Relaxed surfaces of PbF4 (I4/mmm)

Miller indices refer to the conventional cell with roughly a = 4.3 Å, c = 8.0 Å. A slab's termination, or an adsorbate's site, needn't be the most stable one. Unless it was free, the lattice is the bulk crystal's, which may come from another functional.

A (001) slab (16 F and 4 Pb atoms), relaxed in r2SCAN+rVV10:
20
Lattice="4.3392 0 0 0 4.3392 0 0 0 30.3485" pbc="T T F"
F 0 0 7.45
Pb 0 0 9.402
F 2.17 0 9.371
F 0 2.17 9.371
F 2.17 2.17 11.283
F 0 0 11.369
F 2.17 0 13.253
F 0 2.17 13.253
Pb 2.17 2.17 13.252
F 0 0 15.129
F 2.17 2.17 15.219
Pb 0 0 17.097
F 2.17 0 17.095
F 0 2.17 17.095
F 2.17 2.17 18.98
F 0 0 19.065
Pb 2.17 2.17 20.947
F 2.17 0 20.978
F 0 2.17 20.978
F 2.17 2.17 22.899

A (001) slab (24 F and 6 Pb atoms), relaxed in r2SCAN+rVV10 with the first 8 atoms held:
30
Lattice="4.3392 0 0 0 4.3392 0 0 0 38.3091" pbc="T T F"
Pb 0 0 17.164
F 2.17 0 17.164
F 0 2.17 17.164
F 0 0 19.158
F 2.17 2.17 19.151
F 2.17 0 21.145
F 0 2.17 21.145
Pb 2.17 2.17 21.145
F 0 0 7.508
F 2.17 0 9.43
F 0 2.17 9.43
Pb 0 0 9.46
F 2.17 2.17 11.339
F 0 0 11.427
F 2.17 0 13.308
F 0 2.17 13.308
Pb 2.17 2.17 13.307
F 0 0 15.195
F 2.17 2.17 15.275
F 0 0 23.034
F 2.17 2.17 23.114
Pb 0 0 25.002
F 2.17 0 25.001
F 0 2.17 25.001
F 2.17 2.17 26.882
F 0 0 26.97
Pb 2.17 2.17 28.849
F 2.17 0 28.88
F 0 2.17 28.88
F 2.17 2.17 30.801
